Relaxed surfaces of ScErNi (Pm)

Miller indices refer to the conventional cell with roughly a = 6.7 Å, b = 4.6 Å, c = 8.2 Å, beta = 90.3°. A slab's termination, or an adsorbate's site, needn't be the most stable one. Unless it was free, the lattice is the bulk crystal's, which may come from another functional.

A (001) slab (8 Er, 8 Ni and 8 Sc atoms), relaxed in r2SCAN+rVV10 with the first 10 atoms held:
24
Lattice="4.577 0 0 0 6.4887 0 0 0 30.2124" pbc="T T F"
Ni 2.288 1.625 12.416
Sc 2.288 4.176 12.424
Sc 0 2.346 13.73
Ni 0 4.88 13.82
Er 2.288 0.12 14.462
Er 2.288 3.34 15.75
Ni 0 1.774 16.454
Er 0 5.587 16.541
Er 2.288 0.993 17.959
Ni 2.288 4.767 17.977
Er 2.288 2.845 7.662
Er 0 5.524 8.3
Ni 0 1.617 8.647
Ni 2.288 4.54 9.698
Er 2.288 0.738 9.956
Sc 0 3.141 10.523
Sc 0 6.344 11.84
Sc 0 3.198 18.607
Sc 0 6.414 19.938
Sc 2.288 4.045 20.433
Ni 2.288 1.475 20.684
Ni 0 4.811 21.651
Sc 0 2.384 21.903
Er 2.288 6.193 22.605

A (010) slab (12 Er, 12 Ni and 12 Sc atoms), relaxed in r2SCAN+rVV10 with the first 12 atoms held:
36
Lattice="6.4887 0 0 0.0801 8.1104 0 0 0 26.7225" pbc="T T F"
Er 0.12 1.324 12.217
Er 3.34 2.612 12.217
Er 0.993 4.821 12.217
Ni 4.767 4.839 12.217
Ni 1.705 7.388 12.217
Sc 4.256 7.397 12.217
Sc 2.346 0.591 14.505
Ni 4.88 0.682 14.505
Ni 1.774 3.315 14.505
Er 5.587 3.403 14.505
Sc 3.212 5.506 14.505
Sc 6.432 6.786 14.505
Er 0.898 4.908 7.412
Sc 4.175 7.262 7.536
Er 0.204 1.359 7.711
Er 3.442 2.549 7.733
Ni 4.815 4.907 8.055
Ni 1.712 7.255 8.119
Ni 4.843 0.742 9.632
Ni 1.738 3.253 9.667
Sc 6.315 6.728 9.847
Sc 3.095 5.508 9.861
Sc 2.352 0.572 9.97
Er 5.635 3.42 9.958
Er 0.957 4.753 16.741
Sc 4.24 7.466 16.738
Er 0.246 1.38 16.846
Er 3.479 2.616 16.847
Ni 4.899 4.921 17.174
Ni 1.779 7.311 17.194
Ni 4.878 0.795 18.676
Ni 1.764 3.24 18.727
Sc 3.113 5.55 18.859
Sc 6.337 6.728 18.871
Sc 2.423 0.784 19.224
Er 5.694 3.256 19.353

A (101) slab (8 Er, 8 Ni and 8 Sc atoms), relaxed in r2SCAN+rVV10 with the first 9 atoms held:
24
Lattice="4.577 0 0 0 10.3368 0 0 0 24.8488" pbc="T T F"
Er 0 3.085 10.686
Ni 2.288 1.45 10.933
Sc 0 7.304 11.491
Sc 2.288 9.463 12.118
Ni 0 4.813 12.731
Er 2.288 3.147 13.052
Sc 0 0.954 13.446
Er 2.288 6.335 13.524
Ni 0 8.804 13.535
Er 2.288 3.181 8.077
Er 2.288 10.259 8.211
Ni 0 1.546 8.453
Sc 0 7.382 8.47
Ni 0 4.827 8.825
Ni 2.288 8.183 9.9
Er 2.288 5.552 10.204
Sc 0 10.258 10.351
Sc 0 3.964 15.106
Er 2.288 9.379 15.235
Ni 2.288 1.677 15.377
Ni 2.288 5.365 15.777
Er 0 6.915 16.108
Sc 0 1.074 16.564
Sc 2.288 3.449 17.177

A (100) slab (8 Er, 8 Ni and 8 Sc atoms), relaxed in r2SCAN+rVV10 with the first 9 atoms held:
24
Lattice="4.577 0 0 0 8.1108 0 0 0 27.4454" pbc="T T F"
Sc 2.288 0.672 11.947
Ni 2.288 3.225 12.483
Ni 0 7.381 12.637
Er 0 4.652 13.317
Sc 0 1.261 14.128
Er 2.288 6.722 14.359
Er 2.288 3.216 15.198
Ni 2.288 0.642 15.884
Ni 0 4.714 15.994
Sc 0 1.035 7.88
Er 2.288 6.331 7.971
Er 2.288 3.126 8.892
Ni 2.288 0.48 9.177
Ni 0 4.835 9.329
Sc 0 7.374 10.192
Sc 0 2.584 10.98
Er 2.288 5.404 11.105
Sc 0 7.31 16.446
Sc 0 2.228 17.14
Er 2.288 5.398 17.652
Ni 2.288 2.914 18.356
Sc 2.288 0.407 18.577
Ni 0 6.686 18.741
Er 0 3.961 19.651
